Relaxed crystal structures

KCuCoS3 (Cmcm), relaxed in PBE:
{"group": "Cmcm", "cell": {"a": 3.472, "b": 14.351, "c": 9.308}, "sites": [["K", "4c", 0, 0.2488, 0.25], ["Cu", "4c", 0, 0.5403, 0.25], ["Co", "4a", 0, 0, 0], ["S", "4c", 0, 0.9401, 0.25], ["S", "8f", 0, 0.395, 0.533]]}

KCuVS3 (Cmcm), relaxed in r2SCAN:
{"group": "Cmcm", "cell": {"a": 3.577, "b": 14.23, "c": 9.347}, "sites": [["K", "4c", 0, 0.2506, 0.25], ["Cu", "4c", 0, 0.532, 0.25], ["V", "4a", 0, 0, 0], ["S", "4c", 0, 0.9357, 0.25], ["S", "8f", 0, 0.3866, 0.5472]]}

RbCuCrS3 (Cmcm), relaxed in r2SCAN:
{"group": "Cmcm", "cell": {"a": 3.593, "b": 14.866, "c": 9.441}, "sites": [["Rb", "4c", 0, 0.2512, 0.25], ["Cu", "4c", 0, 0.5318, 0.25], ["Cr", "4a", 0, 0, 0], ["S", "4c", 0, 0.9394, 0.25], ["S", "8f", 0, 0.3931, 0.5461]]}

KCuMnS3 (Cmcm), relaxed in PBE:
{"group": "Cmcm", "cell": {"a": 3.544, "b": 14.227, "c": 9.599}, "sites": [["K", "4c", 0, 0.2532, 0.25], ["Cu", "4c", 0, 0.5392, 0.25], ["Mn", "4a", 0, 0, 0], ["S", "4c", 0, 0.94, 0.25], ["S", "8f", 0, 0.3898, 0.5401]]}

BaCuMnS3 (Cmcm), relaxed in r2SCAN:
{"group": "Cmcm", "cell": {"a": 3.877, "b": 13.33, "c": 9.567}, "sites": [["Ba", "4c", 0, 0.2535, 0.25], ["Cu", "4c", 0, 0.5349, 0.25], ["Mn", "4a", 0, 0, 0], ["S", "4c", 0, 0.9432, 0.25], ["S", "8f", 0, 0.3749, 0.5474]]}

KCuMnS3 (Cmcm), relaxed in r2SCAN:
{"group": "Cmcm", "cell": {"a": 3.574, "b": 13.943, "c": 9.648}, "sites": [["K", "4c", 0, 0.2554, 0.25], ["Cu", "4c", 0, 0.5419, 0.25], ["Mn", "4a", 0, 0, 0], ["S", "4c", 0, 0.9432, 0.25], ["S", "8f", 0, 0.3866, 0.5416]]}
